Relaxed structures from a DFT study of these cases:
- a 2-atom Sb cluster on bare TiN(100)
- a single Sb adatom on bare TiN(100)
- a 3-atom Sb cluster on bare TiN(100)
- a 4-atom Sb cluster on bare TiN(100)
- a 5-atom Sb cluster on bare TiN(100)
- a 6-atom Sb cluster on bare TiN(100)

They can include metastable forms and reference structures, such as a clean host or a free molecule. Learned potentials proposed many of the starting structures, and made any amorphous part.

A slab (N52Sb3Ti52), relaxed in PBEsol with the first 52 atoms held:
107
Lattice="10.77 0 0 0 10.77 0 0 0 24.9" pbc="T T F"
N 0 0 2
Ti 2.071 0.414 2
N 4.142 0.828 2
Ti 6.214 1.243 2
N 8.285 1.657 2
Ti 10.356 2.071 2
N 1.657 2.485 2
Ti 3.728 2.9 2
N 5.799 3.314 2
Ti 7.87 3.728 2
N 9.942 4.142 2
Ti 1.243 4.556 2
N 3.314 4.971 2
Ti 5.385 5.385 2
N 7.456 5.799 2
Ti 9.527 6.214 2
N 0.828 6.628 2
Ti 2.9 7.042 2
N 4.971 7.456 2
Ti 7.042 7.87 2
N 9.113 8.285 2
Ti 0.414 8.699 2
N 2.485 9.113 2
Ti 4.556 9.527 2
N 6.628 9.942 2
Ti 8.699 10.356 2
Ti 0 0 4.112
N 2.071 0.414 4.112
Ti 4.142 0.828 4.112
N 6.214 1.243 4.112
Ti 8.285 1.657 4.112
N 10.356 2.071 4.112
Ti 1.657 2.485 4.112
N 3.728 2.9 4.112
Ti 5.799 3.314 4.112
N 7.87 3.728 4.112
Ti 9.942 4.142 4.112
N 1.243 4.556 4.112
Ti 3.314 4.971 4.112
N 5.385 5.385 4.112
Ti 7.456 5.799 4.112
N 9.527 6.214 4.112
Ti 0.828 6.628 4.112
N 2.9 7.042 4.112
Ti 4.971 7.456 4.112
N 7.042 7.87 4.112
Ti 9.113 8.285 4.112
N 0.414 8.699 4.112
Ti 2.485 9.113 4.112
N 4.556 9.527 4.112
Ti 6.628 9.942 4.112
N 8.699 10.356 4.112
N 0 0 6.223
Ti 2.087 0.399 6.212
Ti 6.202 1.221 6.217
N 8.283 1.655 6.223
Ti 10.36 2.069 6.203
N 1.661 2.483 6.224
Ti 3.733 2.886 6.208
N 5.799 3.312 6.221
Ti 7.869 3.728 6.206
N 9.942 4.143 6.219
Ti 1.245 4.56 6.204
N 3.314 4.971 6.224
Ti 5.38 5.398 6.202
N 7.454 5.801 6.223
Ti 9.525 6.216 6.206
N 0.83 6.631 6.224
Ti 2.91 7.059 6.207
N 4.969 7.456 6.24
Ti 7.019 7.878 6.21
N 9.11 8.285 6.223
Ti 0.427 8.704 6.202
N 2.486 9.113 6.241
Ti 4.551 9.519 6.227
Ti 8.687 10.351 6.209
N 4.144 0.822 6.258
N 6.622 9.939 6.257
Ti 0.001 0.001 8.202
Ti 8.284 1.654 8.2
Ti 1.668 2.485 8.202
Ti 5.796 3.313 8.199
Ti 9.945 4.142 8.198
Ti 3.314 4.976 8.203
Ti 7.457 5.798 8.202
Ti 0.827 6.633 8.203
Ti 9.108 8.291 8.201
N 4.545 9.509 8.237
N 2.047 0.439 8.31
Ti 4.141 0.795 8.327
N 6.247 1.294 8.275
N 5.387 5.374 8.349
N 2.887 7.023 8.332
Ti 4.968 7.446 8.313
N 7.072 7.858 8.311
N 0.402 8.697 8.349
Ti 2.478 9.107 8.314
Ti 6.6 9.926 8.327
N 10.357 2.073 8.351
N 3.726 2.898 8.357
N 7.875 3.729 8.351
N 1.242 4.557 8.353
N 9.527 6.21 8.352
N 8.698 10.355 8.357
Sb 5.482 0.109 10.969
Sb 5.239 8.063 11.164
Sb 2.941 9.633 11.155

A slab (N52Sb3Ti52), relaxed in RPBE with the first 52 atoms held:
107
Lattice="10.77 0 0 0 10.77 0 0 0 24.9" pbc="T T F"
N 0 0 2
Ti 2.071 0.414 2
N 4.142 0.828 2
Ti 6.214 1.243 2
N 8.285 1.657 2
Ti 10.356 2.071 2
N 1.657 2.485 2
Ti 3.728 2.9 2
N 5.799 3.314 2
Ti 7.87 3.728 2
N 9.942 4.142 2
Ti 1.243 4.556 2
N 3.314 4.971 2
Ti 5.385 5.385 2
N 7.456 5.799 2
Ti 9.527 6.214 2
N 0.828 6.628 2
Ti 2.9 7.042 2
N 4.971 7.456 2
Ti 7.042 7.87 2
N 9.113 8.285 2
Ti 0.414 8.699 2
N 2.485 9.113 2
Ti 4.556 9.527 2
N 6.628 9.942 2
Ti 8.699 10.356 2
Ti 0 0 4.112
N 2.071 0.414 4.112
Ti 4.142 0.828 4.112
N 6.214 1.243 4.112
Ti 8.285 1.657 4.112
N 10.356 2.071 4.112
Ti 1.657 2.485 4.112
N 3.728 2.9 4.112
Ti 5.799 3.314 4.112
N 7.87 3.728 4.112
Ti 9.942 4.142 4.112
N 1.243 4.556 4.112
Ti 3.314 4.971 4.112
N 5.385 5.385 4.112
Ti 7.456 5.799 4.112
N 9.527 6.214 4.112
Ti 0.828 6.628 4.112
N 2.9 7.042 4.112
Ti 4.971 7.456 4.112
N 7.042 7.87 4.112
Ti 9.113 8.285 4.112
N 0.414 8.699 4.112
Ti 2.485 9.113 4.112
N 4.556 9.527 4.112
Ti 6.628 9.942 4.112
N 8.699 10.356 4.112
N 0 0 6.305
Ti 2.056 0.41 6.271
N 4.146 0.829 6.282
Ti 6.238 1.236 6.276
N 8.286 1.656 6.304
Ti 10.345 2.055 6.278
N 1.655 2.483 6.284
Ti 3.732 2.896 6.274
N 5.802 3.311 6.281
Ti 7.876 3.713 6.27
N 9.942 4.142 6.282
Ti 1.24 4.553 6.274
N 3.313 4.97 6.278
Ti 5.386 5.384 6.275
N 7.456 5.801 6.278
Ti 9.524 6.225 6.275
N 0.825 6.631 6.283
Ti 2.895 7.044 6.271
N 4.971 7.458 6.28
Ti 7.051 7.889 6.273
N 9.111 8.291 6.323
Ti 0.401 8.716 6.279
N 2.485 9.114 6.28
Ti 4.564 9.531 6.278
N 6.634 9.942 6.323
Ti 8.709 10.367 6.291
Ti 4.151 0.824 8.305
Ti 1.662 2.482 8.309
Ti 5.801 3.318 8.307
Ti 9.941 4.143 8.307
Ti 3.311 4.971 8.305
Ti 7.458 5.802 8.3
Ti 0.818 6.629 8.308
Ti 4.968 7.458 8.303
Ti 2.488 9.114 8.306
N 8.714 10.377 8.348
N 6.191 1.251 8.424
N 10.369 2.092 8.439
N 7.014 7.83 8.379
Ti 9.102 8.308 8.448
N 0.431 8.681 8.425
Ti 6.652 9.941 8.445
Ti 0.009 0 8.46
N 2.083 0.416 8.466
Ti 8.283 1.665 8.459
N 3.73 2.901 8.475
N 7.868 3.738 8.464
N 1.243 4.557 8.475
N 5.382 5.386 8.475
N 9.525 6.216 8.481
N 2.897 7.041 8.473
N 4.56 9.527 8.481
Sb 7.846 9.048 11.229
Sb 8.044 1.149 11.394
Sb 10.4 10.369 11.399

A slab (N52Sb3Ti52, net moment 1 μB), relaxed in PBEsol with the first 52 atoms held:
107
Lattice="10.77 0 0 0 10.77 0 0 0 24.9" pbc="T T F"
N 0 0 2
Ti 2.071 0.414 2
N 4.142 0.828 2
Ti 6.214 1.243 2
N 8.285 1.657 2
Ti 10.356 2.071 2
N 1.657 2.485 2
Ti 3.728 2.9 2
N 5.799 3.314 2
Ti 7.87 3.728 2
N 9.942 4.142 2
Ti 1.243 4.556 2
N 3.314 4.971 2
Ti 5.385 5.385 2
N 7.456 5.799 2
Ti 9.527 6.214 2
N 0.828 6.628 2
Ti 2.9 7.042 2
N 4.971 7.456 2
Ti 7.042 7.87 2
N 9.113 8.285 2
Ti 0.414 8.699 2
N 2.485 9.113 2
Ti 4.556 9.527 2
N 6.628 9.942 2
Ti 8.699 10.356 2
Ti 0 0 4.112
N 2.071 0.414 4.112
Ti 4.142 0.828 4.112
N 6.214 1.243 4.112
Ti 8.285 1.657 4.112
N 10.356 2.071 4.112
Ti 1.657 2.485 4.112
N 3.728 2.9 4.112
Ti 5.799 3.314 4.112
N 7.87 3.728 4.112
Ti 9.942 4.142 4.112
N 1.243 4.556 4.112
Ti 3.314 4.971 4.112
N 5.385 5.385 4.112
Ti 7.456 5.799 4.112
N 9.527 6.214 4.112
Ti 0.828 6.628 4.112
N 2.9 7.042 4.112
Ti 4.971 7.456 4.112
N 7.042 7.87 4.112
Ti 9.113 8.285 4.112
N 0.414 8.699 4.112
Ti 2.485 9.113 4.112
N 4.556 9.527 4.112
Ti 6.628 9.942 4.112
N 8.699 10.356 4.112
Ti 2.052 0.424 6.211
N 4.141 0.829 6.226
Ti 6.226 1.245 6.207
N 8.284 1.659 6.234
Ti 10.354 2.068 6.211
N 1.657 2.483 6.233
Ti 3.718 2.898 6.207
N 5.801 3.313 6.227
Ti 7.888 3.716 6.211
N 9.941 4.143 6.234
Ti 1.232 4.539 6.217
N 3.311 4.967 6.225
Ti 5.387 5.384 6.21
N 7.46 5.798 6.228
Ti 9.532 6.205 6.209
N 0.828 6.625 6.225
Ti 2.897 7.036 6.207
N 4.971 7.456 6.221
Ti 7.044 7.877 6.206
N 9.113 8.287 6.225
Ti 0.409 8.709 6.21
N 2.482 9.114 6.228
Ti 4.554 9.528 6.21
N 6.63 9.945 6.226
Ti 8.71 10.373 6.215
N 0.001 10.768 6.234
Ti 4.141 0.832 8.206
N 10.356 2.071 8.202
Ti 5.801 3.311 8.207
Ti 3.313 4.965 8.208
Ti 7.462 5.803 8.207
Ti 0.826 6.622 8.206
Ti 4.971 7.456 8.202
Ti 9.115 8.29 8.207
Ti 2.48 9.109 8.208
Ti 6.628 9.946 8.208
N 2.097 0.397 8.297
N 6.205 1.24 8.347
Ti 8.284 1.648 8.295
Ti 1.655 2.493 8.286
N 3.736 2.902 8.345
N 7.846 3.748 8.296
Ti 9.95 4.143 8.287
N 9.525 6.222 8.346
N 0.416 8.689 8.348
Ti 10.762 10.765 8.296
N 1.247 4.562 8.361
N 5.384 5.387 8.357
N 2.902 7.041 8.355
N 7.04 7.871 8.355
N 4.557 9.525 8.357
N 8.694 10.349 8.362
Sb 0.788 1.243 10.905
Sb 9.109 2.873 10.906
Sb 10.194 1.843 13.228

A slab (N52Sb4Ti52), relaxed in r2SCAN+rVV10 with the first 52 atoms held:
108
Lattice="10.77 0 0 0 10.77 0 0 0 24.9" pbc="T T F"
N 0 0 2
Ti 2.071 0.414 2
N 4.142 0.828 2
Ti 6.214 1.243 2
N 8.285 1.657 2
Ti 10.356 2.071 2
N 1.657 2.485 2
Ti 3.728 2.9 2
N 5.799 3.314 2
Ti 7.87 3.728 2
N 9.942 4.142 2
Ti 1.243 4.556 2
N 3.314 4.971 2
Ti 5.385 5.385 2
N 7.456 5.799 2
Ti 9.527 6.214 2
N 0.828 6.628 2
Ti 2.9 7.042 2
N 4.971 7.456 2
Ti 7.042 7.87 2
N 9.113 8.285 2
Ti 0.414 8.699 2
N 2.485 9.113 2
Ti 4.556 9.527 2
N 6.628 9.942 2
Ti 8.699 10.356 2
Ti 0 0 4.112
N 2.071 0.414 4.112
Ti 4.142 0.828 4.112
N 6.214 1.243 4.112
Ti 8.285 1.657 4.112
N 10.356 2.071 4.112
Ti 1.657 2.485 4.112
N 3.728 2.9 4.112
Ti 5.799 3.314 4.112
N 7.87 3.728 4.112
Ti 9.942 4.142 4.112
N 1.243 4.556 4.112
Ti 3.314 4.971 4.112
N 5.385 5.385 4.112
Ti 7.456 5.799 4.112
N 9.527 6.214 4.112
Ti 0.828 6.628 4.112
N 2.9 7.042 4.112
Ti 4.971 7.456 4.112
N 7.042 7.87 4.112
Ti 9.113 8.285 4.112
N 0.414 8.699 4.112
Ti 2.485 9.113 4.112
N 4.556 9.527 4.112
Ti 6.628 9.942 4.112
N 8.699 10.356 4.112
N 0 0 6.235
Ti 2.028 0.408 6.241
Ti 6.232 1.242 6.23
Ti 10.362 2.028 6.241
Ti 3.722 2.892 6.233
N 5.801 3.312 6.246
Ti 7.878 3.722 6.233
Ti 1.242 4.538 6.23
N 3.312 4.968 6.246
Ti 5.385 5.385 6.235
N 7.458 5.801 6.246
Ti 9.528 6.232 6.23
Ti 2.892 7.048 6.233
N 4.968 7.458 6.246
Ti 7.048 7.878 6.233
Ti 0.408 8.742 6.242
Ti 4.538 9.528 6.23
Ti 8.742 10.362 6.241
N 4.139 0.827 6.254
N 8.29 1.656 6.255
N 1.656 2.48 6.255
N 9.944 4.139 6.254
N 0.827 6.631 6.254
N 9.114 8.29 6.255
N 2.48 9.114 6.255
N 6.631 9.944 6.254
Ti 4.168 0.835 8.245
Ti 5.81 3.311 8.245
Ti 9.935 4.168 8.245
Ti 3.311 4.96 8.245
Ti 7.46 5.81 8.245
Ti 0.835 6.602 8.245
Ti 4.96 7.46 8.245
Ti 6.602 9.935 8.245
N 2.073 0.415 8.269
Ti 8.313 1.637 8.336
N 10.355 2.073 8.269
Ti 1.637 2.457 8.336
Ti 9.133 8.313 8.336
N 0.415 8.697 8.268
Ti 2.457 9.133 8.336
N 8.697 10.355 8.268
N 6.215 1.237 8.388
N 3.736 2.893 8.384
N 7.877 3.736 8.384
N 1.237 4.555 8.388
N 5.385 5.385 8.386
N 9.533 6.215 8.388
N 2.893 7.034 8.384
N 7.034 7.877 8.384
N 4.555 9.533 8.388
Ti 0 0 8.932
Sb 9.107 1.108 11.172
Sb 1.108 1.663 11.172
Sb 9.662 9.107 11.172
Sb 1.663 9.662 11.172

A slab (N52Sb4Ti52), relaxed in r2SCAN+rVV10 with the first 52 atoms held:
108
Lattice="10.77 0 0 0 10.77 0 0 0 24.9" pbc="T T F"
N 0 0 2
Ti 2.071 0.414 2
N 4.142 0.828 2
Ti 6.214 1.243 2
N 8.285 1.657 2
Ti 10.356 2.071 2
N 1.657 2.485 2
Ti 3.728 2.9 2
N 5.799 3.314 2
Ti 7.87 3.728 2
N 9.942 4.142 2
Ti 1.243 4.556 2
N 3.314 4.971 2
Ti 5.385 5.385 2
N 7.456 5.799 2
Ti 9.527 6.214 2
N 0.828 6.628 2
Ti 2.9 7.042 2
N 4.971 7.456 2
Ti 7.042 7.87 2
N 9.113 8.285 2
Ti 0.414 8.699 2
N 2.485 9.113 2
Ti 4.556 9.527 2
N 6.628 9.942 2
Ti 8.699 10.356 2
Ti 0 0 4.112
N 2.071 0.414 4.112
Ti 4.142 0.828 4.112
N 6.214 1.243 4.112
Ti 8.285 1.657 4.112
N 10.356 2.071 4.112
Ti 1.657 2.485 4.112
N 3.728 2.9 4.112
Ti 5.799 3.314 4.112
N 7.87 3.728 4.112
Ti 9.942 4.142 4.112
N 1.243 4.556 4.112
Ti 3.314 4.971 4.112
N 5.385 5.385 4.112
Ti 7.456 5.799 4.112
N 9.527 6.214 4.112
Ti 0.828 6.628 4.112
N 2.9 7.042 4.112
Ti 4.971 7.456 4.112
N 7.042 7.87 4.112
Ti 9.113 8.285 4.112
N 0.414 8.699 4.112
Ti 2.485 9.113 4.112
N 4.556 9.527 4.112
Ti 6.628 9.942 4.112
N 8.699 10.356 4.112
Ti 2.048 0.429 6.236
N 4.141 0.83 6.248
Ti 6.229 1.249 6.226
Ti 10.348 2.06 6.236
Ti 3.716 2.895 6.225
N 5.799 3.313 6.245
Ti 7.895 3.716 6.236
N 3.311 4.966 6.246
Ti 5.389 5.383 6.228
N 7.46 5.798 6.249
Ti 9.531 6.204 6.229
N 0.828 6.624 6.248
Ti 2.897 7.036 6.223
N 4.971 7.456 6.241
Ti 7.046 7.877 6.228
N 9.113 8.287 6.246
Ti 0.41 8.714 6.227
N 2.484 9.113 6.245
Ti 4.556 9.529 6.232
N 6.631 9.946 6.245
Ti 8.71 10.375 6.232
N 0 0.001 6.261
N 8.285 1.659 6.262
N 1.651 2.482 6.259
N 9.942 4.138 6.26
Ti 1.224 4.527 6.255
Ti 4.145 0.832 8.247
Ti 5.797 3.315 8.245
Ti 3.313 4.961 8.243
Ti 7.461 5.807 8.25
Ti 0.823 6.622 8.243
Ti 4.972 7.455 8.238
Ti 9.117 8.293 8.244
Ti 2.485 9.107 8.245
Ti 6.628 9.947 8.245
N 2.108 0.392 8.29
N 10.346 2.058 8.265
N 7.836 3.757 8.286
N 1.261 4.583 8.342
Ti 10.765 0.006 8.374
N 6.201 1.238 8.373
Ti 8.29 1.656 8.375
Ti 1.633 2.476 8.356
N 3.731 2.899 8.373
Ti 9.943 4.116 8.363
N 5.382 5.386 8.384
N 9.525 6.22 8.374
N 2.903 7.042 8.381
N 7.041 7.873 8.388
N 0.416 8.684 8.374
N 4.559 9.524 8.385
N 8.699 10.354 8.4
Sb 1.13 0.662 10.971
Sb 8.445 2.989 10.956
Sb 0.593 3.58 11.172
Sb 10.118 1.754 12.903

A slab (N52Sb4Ti52), relaxed in r2SCAN+rVV10 with the first 52 atoms held:
108
Lattice="10.77 0 0 0 10.77 0 0 0 24.9" pbc="T T F"
N 0 0 2
Ti 2.071 0.414 2
N 4.142 0.828 2
Ti 6.214 1.243 2
N 8.285 1.657 2
Ti 10.356 2.071 2
N 1.657 2.485 2
Ti 3.728 2.9 2
N 5.799 3.314 2
Ti 7.87 3.728 2
N 9.942 4.142 2
Ti 1.243 4.556 2
N 3.314 4.971 2
Ti 5.385 5.385 2
N 7.456 5.799 2
Ti 9.527 6.214 2
N 0.828 6.628 2
Ti 2.9 7.042 2
N 4.971 7.456 2
Ti 7.042 7.87 2
N 9.113 8.285 2
Ti 0.414 8.699 2
N 2.485 9.113 2
Ti 4.556 9.527 2
N 6.628 9.942 2
Ti 8.699 10.356 2
Ti 0 0 4.112
N 2.071 0.414 4.112
Ti 4.142 0.828 4.112
N 6.214 1.243 4.112
Ti 8.285 1.657 4.112
N 10.356 2.071 4.112
Ti 1.657 2.485 4.112
N 3.728 2.9 4.112
Ti 5.799 3.314 4.112
N 7.87 3.728 4.112
Ti 9.942 4.142 4.112
N 1.243 4.556 4.112
Ti 3.314 4.971 4.112
N 5.385 5.385 4.112
Ti 7.456 5.799 4.112
N 9.527 6.214 4.112
Ti 0.828 6.628 4.112
N 2.9 7.042 4.112
Ti 4.971 7.456 4.112
N 7.042 7.87 4.112
Ti 9.113 8.285 4.112
N 0.414 8.699 4.112
Ti 2.485 9.113 4.112
N 4.556 9.527 4.112
Ti 6.628 9.942 4.112
N 8.699 10.356 4.112
N 4.139 0.829 6.248
Ti 6.229 1.248 6.228
Ti 10.344 2.08 6.238
Ti 3.719 2.896 6.233
N 5.802 3.314 6.247
Ti 7.889 3.718 6.234
Ti 1.229 4.533 6.239
Ti 5.392 5.381 6.23
N 7.46 5.796 6.245
Ti 9.534 6.198 6.228
N 0.828 6.627 6.246
Ti 2.897 7.038 6.23
N 4.971 7.456 6.241
Ti 7.045 7.871 6.235
N 9.114 8.285 6.25
Ti 0.409 8.71 6.229
N 2.48 9.116 6.247
Ti 4.551 9.53 6.225
N 6.628 9.943 6.246
Ti 8.714 10.379 6.237
N 10.766 0.006 6.259
Ti 2.041 0.433 6.257
N 8.285 1.657 6.264
N 1.652 2.485 6.26
N 9.944 4.142 6.264
N 3.313 4.967 6.25
Ti 4.137 0.834 8.245
Ti 5.807 3.31 8.247
Ti 7.462 5.799 8.248
Ti 0.829 6.631 8.248
Ti 4.969 7.455 8.24
Ti 2.475 9.115 8.246
Ti 6.622 9.942 8.247
N 2.099 0.396 8.341
N 10.343 2.08 8.264
N 1.271 4.591 8.289
Ti 3.321 4.965 8.252
Ti 9.116 8.282 8.251
N 8.676 10.319 8.29
Ti 10.761 0.023 8.359
N 6.199 1.241 8.376
Ti 8.29 1.661 8.379
Ti 1.633 2.483 8.364
N 3.733 2.902 8.38
N 7.869 3.729 8.403
Ti 9.941 4.136 8.379
N 5.387 5.386 8.39
N 9.523 6.226 8.376
N 2.901 7.045 8.386
N 7.038 7.868 8.387
N 0.414 8.697 8.379
N 4.557 9.524 8.382
Sb 8.962 0.501 10.965
Sb 0.507 3.964 10.961
Sb 1.112 1.05 11.159
Sb 10.053 2.279 12.902

A slab (N52Sb4Ti52), relaxed in RPBE with the first 52 atoms held:
108
Lattice="10.77 0 0 0 10.77 0 0 0 24.9" pbc="T T F"
N 0 0 2
Ti 2.071 0.414 2
N 4.142 0.828 2
Ti 6.214 1.243 2
N 8.285 1.657 2
Ti 10.356 2.071 2
N 1.657 2.485 2
Ti 3.728 2.9 2
N 5.799 3.314 2
Ti 7.87 3.728 2
N 9.942 4.142 2
Ti 1.243 4.556 2
N 3.314 4.971 2
Ti 5.385 5.385 2
N 7.456 5.799 2
Ti 9.527 6.214 2
N 0.828 6.628 2
Ti 2.9 7.042 2
N 4.971 7.456 2
Ti 7.042 7.87 2
N 9.113 8.285 2
Ti 0.414 8.699 2
N 2.485 9.113 2
Ti 4.556 9.527 2
N 6.628 9.942 2
Ti 8.699 10.356 2
Ti 0 0 4.112
N 2.071 0.414 4.112
Ti 4.142 0.828 4.112
N 6.214 1.243 4.112
Ti 8.285 1.657 4.112
N 10.356 2.071 4.112
Ti 1.657 2.485 4.112
N 3.728 2.9 4.112
Ti 5.799 3.314 4.112
N 7.87 3.728 4.112
Ti 9.942 4.142 4.112
N 1.243 4.556 4.112
Ti 3.314 4.971 4.112
N 5.385 5.385 4.112
Ti 7.456 5.799 4.112
N 9.527 6.214 4.112
Ti 0.828 6.628 4.112
N 2.9 7.042 4.112
Ti 4.971 7.456 4.112
N 7.042 7.87 4.112
Ti 9.113 8.285 4.112
N 0.414 8.699 4.112
Ti 2.485 9.113 4.112
N 4.556 9.527 4.112
Ti 6.628 9.942 4.112
N 8.699 10.356 4.112
N 0 0 6.255
Ti 2.03 0.408 6.289
N 4.138 0.827 6.292
Ti 6.231 1.242 6.279
N 8.291 1.655 6.295
Ti 10.362 2.03 6.289
N 1.655 2.479 6.295
Ti 3.721 2.892 6.281
N 5.801 3.312 6.285
Ti 7.878 3.721 6.281
N 9.944 4.138 6.292
Ti 1.242 4.539 6.279
N 3.312 4.969 6.285
Ti 5.385 5.385 6.281
N 7.458 5.801 6.285
Ti 9.528 6.231 6.279
N 0.827 6.632 6.292
Ti 2.892 7.049 6.281
N 4.969 7.458 6.285
Ti 7.049 7.878 6.281
N 9.115 8.291 6.295
Ti 0.408 8.74 6.289
N 2.479 9.115 6.295
Ti 4.539 9.528 6.279
N 6.632 9.943 6.292
Ti 8.74 10.362 6.289
Ti 4.169 0.836 8.312
Ti 5.811 3.312 8.313
Ti 9.934 4.169 8.312
Ti 3.312 4.959 8.313
Ti 7.458 5.811 8.313
Ti 0.836 6.601 8.313
Ti 4.959 7.458 8.313
Ti 6.601 9.934 8.313
N 2.058 0.412 8.36
Ti 8.315 1.636 8.407
N 10.358 2.058 8.36
Ti 1.635 2.455 8.408
Ti 9.135 8.314 8.408
N 0.412 8.712 8.359
Ti 2.455 9.135 8.407
N 8.712 10.358 8.359
N 6.216 1.236 8.479
N 3.736 2.891 8.474
N 7.879 3.736 8.474
N 1.236 4.554 8.479
N 5.385 5.385 8.476
N 9.534 6.216 8.479
N 2.891 7.034 8.474
N 7.034 7.879 8.474
N 4.554 9.534 8.479
Ti 0 0 9.073
Sb 9.085 1.12 11.359
Sb 1.12 1.682 11.36
Sb 9.648 9.086 11.359
Sb 1.683 9.647 11.359

A slab (N52Sb4Ti52), relaxed in PBEsol with the first 52 atoms held:
108
Lattice="10.77 0 0 0 10.77 0 0 0 24.9" pbc="T T F"
N 0 0 2
Ti 2.071 0.414 2
N 4.142 0.828 2
Ti 6.214 1.243 2
N 8.285 1.657 2
Ti 10.356 2.071 2
N 1.657 2.485 2
Ti 3.728 2.9 2
N 5.799 3.314 2
Ti 7.87 3.728 2
N 9.942 4.142 2
Ti 1.243 4.556 2
N 3.314 4.971 2
Ti 5.385 5.385 2
N 7.456 5.799 2
Ti 9.527 6.214 2
N 0.828 6.628 2
Ti 2.9 7.042 2
N 4.971 7.456 2
Ti 7.042 7.87 2
N 9.113 8.285 2
Ti 0.414 8.699 2
N 2.485 9.113 2
Ti 4.556 9.527 2
N 6.628 9.942 2
Ti 8.699 10.356 2
Ti 0 0 4.112
N 2.071 0.414 4.112
Ti 4.142 0.828 4.112
N 6.214 1.243 4.112
Ti 8.285 1.657 4.112
N 10.356 2.071 4.112
Ti 1.657 2.485 4.112
N 3.728 2.9 4.112
Ti 5.799 3.314 4.112
N 7.87 3.728 4.112
Ti 9.942 4.142 4.112
N 1.243 4.556 4.112
Ti 3.314 4.971 4.112
N 5.385 5.385 4.112
Ti 7.456 5.799 4.112
N 9.527 6.214 4.112
Ti 0.828 6.628 4.112
N 2.9 7.042 4.112
Ti 4.971 7.456 4.112
N 7.042 7.87 4.112
Ti 9.113 8.285 4.112
N 0.414 8.699 4.112
Ti 2.485 9.113 4.112
N 4.556 9.527 4.112
Ti 6.628 9.942 4.112
N 8.699 10.356 4.112
N 0 0 6.242
Ti 2.03 0.407 6.22
N 4.14 0.827 6.231
Ti 6.231 1.243 6.208
N 8.29 1.655 6.233
Ti 10.362 2.03 6.22
N 1.655 2.48 6.233
Ti 3.722 2.893 6.21
N 5.801 3.313 6.224
Ti 7.877 3.722 6.211
N 9.943 4.14 6.231
Ti 1.243 4.54 6.208
N 3.313 4.969 6.224
Ti 5.385 5.385 6.212
N 7.457 5.801 6.224
Ti 9.527 6.231 6.208
N 0.827 6.63 6.231
Ti 2.893 7.048 6.21
N 4.969 7.457 6.224
Ti 7.048 7.877 6.211
N 9.114 8.29 6.233
Ti 0.407 8.74 6.22
N 2.48 9.114 6.233
Ti 4.54 9.527 6.208
N 6.63 9.943 6.231
Ti 8.74 10.363 6.22
N 2.082 0.417 8.247
Ti 4.167 0.836 8.205
N 10.353 2.082 8.247
Ti 5.808 3.312 8.205
Ti 9.934 4.167 8.205
Ti 3.312 4.962 8.205
Ti 7.458 5.808 8.205
Ti 0.836 6.603 8.205
Ti 4.962 7.458 8.205
N 0.417 8.688 8.247
Ti 6.603 9.934 8.205
N 8.688 10.353 8.247
Ti 8.307 1.64 8.284
Ti 1.64 2.463 8.284
Ti 9.13 8.307 8.284
Ti 2.463 9.13 8.284
N 6.212 1.238 8.354
N 3.738 2.895 8.351
N 7.875 3.738 8.351
N 1.238 4.558 8.354
N 5.385 5.385 8.353
N 9.532 6.212 8.354
N 2.895 7.032 8.351
N 7.032 7.875 8.351
N 4.558 9.532 8.354
Ti 0 0 8.85
Sb 9.117 1.102 11.094
Sb 1.102 1.653 11.093
Sb 9.668 9.117 11.093
Sb 1.653 9.668 11.094
